Relaxed point defects in Ti2V3C4 (C2/m)

Each is one defect in a periodic cell, named by the atoms that it adds and removes. Nearby atoms may have rearranged, and its site needn't be the most stable one. Unless it was free, the lattice is the bulk crystal's, which may come from another functional.

As in place of one C atom (AsC39Ti20V30), relaxed in LDA:
90
Lattice="-9.651 0 -0.0084 11.0311 7.2844 6.291 -22.0622 0 -12.582" pbc="T T T"
As -28.255 0.002 -11.819
V -24.701 0.002 -11.443
C -21.162 0.002 -10.732
C -25.911 1.473 -10.702
Ti -22.447 1.464 -10.113
Ti -17.415 0.001 -9.914
Ti -20.314 0.002 -8.799
Ti -20.338 2.923 -8.762
Ti -15.494 4.356 -8.779
Ti -15.436 1.487 -8.736
C -21.594 1.449 -8.179
C -16.768 2.907 -8.168
C -21.607 4.368 -8.172
C -16.686 0.001 -8.079
V -18.014 4.351 -7.457
V -13.175 0.001 -7.437
V -17.994 1.455 -7.435
V -13.188 2.903 -7.435
V -13.178 5.829 -7.443
C -19.339 0.001 -6.935
C -14.511 1.45 -6.895
C -19.354 2.894 -6.931
C -14.493 4.334 -6.943
C -19.38 5.794 -6.934
V -15.715 5.718 -6.357
V -15.834 0.002 -6.271
V -20.676 1.442 -6.311
V -15.857 2.904 -6.288
V -11.061 4.338 -6.306
C -12.355 0.002 -5.671
C -17.18 1.456 -5.666
C -12.363 2.892 -5.672
C -17.187 4.356 -5.683
C -12.357 5.821 -5.679
V -18.526 0.001 -5.154
V -18.544 2.885 -5.153
V -13.69 1.452 -5.139
V -13.677 4.353 -5.148
V -9.028 5.612 -5.124
C -14.929 0.001 -4.407
C -10.122 1.444 -4.428
C -14.937 2.914 -4.429
C -10.183 4.298 -4.396
C -14.88 5.814 -4.411
Ti -11.395 0.002 -3.832
Ti -16.212 1.464 -3.828
Ti -11.428 2.88 -3.812
Ti -16.207 4.386 -3.843
Ti -11.415 5.824 -3.822
Ti -4.47 0.001 -2.462
Ti -9.303 1.459 -2.48
Ti -4.462 2.932 -2.489
Ti -9.307 4.365 -2.471
Ti -4.405 5.8 -2.445
C -10.575 0.002 -1.885
C -5.736 1.471 -1.873
C -10.576 2.919 -1.882
C -5.736 4.38 -1.877
C -10.563 5.838 -1.888
V -7.078 0.002 -1.29
V -2.147 1.458 -1.152
V -6.983 2.937 -1.166
V -2.156 4.385 -1.144
V -6.963 5.832 -1.144
C -3.461 2.954 -0.652
C -3.478 0.002 -0.631
C -8.349 1.493 -0.643
C -8.323 4.394 -0.64
C -3.48 5.837 -0.604
V -4.683 1.57 -0.066
V -0.008 0.002 0
V -0.03 2.949 -0.015
V -4.826 4.383 0.003
V -9.645 5.846 -0.02
C -1.326 1.467 0.612
C -6.156 2.931 0.608
C -1.332 4.396 0.618
C -6.149 5.831 0.626
V -2.646 2.934 1.143
V -7.514 4.402 1.138
V 2.002 1.676 1.167
V -2.659 5.835 1.152
C 0.848 2.99 1.896
C -3.906 4.373 1.862
C 0.909 5.843 1.863
Ti -5.176 2.901 2.448
Ti -0.398 4.408 2.479
Ti -5.181 5.824 2.463
Ti 1.728 5.828 3.811
C 5.295 5.816 4.418
